Relaxed crystal structures

K2PdI6 (I4/mmm), relaxed in r2SCAN+rVV10:
{"group": "I4/mmm", "cell": {"a": 8.714, "c": 8.83}, "sites": [["K", "4d", 0, 0.5, 0.25], ["Pd", "2a", 0, 0, 0], ["I", "8h", 0.215, 0.215, 0], ["I", "4e", 0, 0, 0.334]]}

Li2PtI6 (P-31m), relaxed in r2SCAN+rVV10:
{"group": "P-31m", "cell": {"a": 6.933, "c": 6.64}, "sites": [["Li", "2d", "1/3", "2/3", 0.5], ["Pt", "1a", 0, 0, 0], ["I", "6k", 0.3224, 0, 0.2296]]}

Li2PtI6 (P-31m), relaxed in r2SCAN+rVV10:
{"group": "P-31m", "cell": {"a": 7.047, "c": 6.852}, "sites": [["Li", "2c", "1/3", "2/3", 0], ["Pt", "1a", 0, 0, 0], ["I", "6k", 0.3097, 0, 0.231]]}

K2PtI6 (R-3), relaxed in r2SCAN+rVV10:
{"group": "R-3", "cell": {"a": 7.953, "c": 18.485}, "sites": [["K", "6c", 0, 0, 0.2557], ["Pt", "3a", 0, 0, 0], ["I", "18f", 0.2145, -0.0991, 0.0832]]}

Na2PdCl6 (R-3), relaxed in r2SCAN:
{"group": "R-3", "cell": {"a": 6.709, "c": 16.728}, "sites": [["Na", "6c", 0, 0, 0.3051], ["Pd", "3a", 0, 0, 0], ["Cl", "18f", 0.2579, -0.048, 0.0803]]}

Na2PdBr6 (I4/m), relaxed in r2SCAN+rVV10:
{"group": "I4/m", "cell": {"a": 7.972, "c": 7.973}, "sites": [["Na", "4d", 0, 0.5, 0.25], ["Pd", "2a", 0, 0, 0], ["Br", "8h", 0.2729, 0.1449, 0], ["Br", "4e", 0, 0, 0.3404]]}
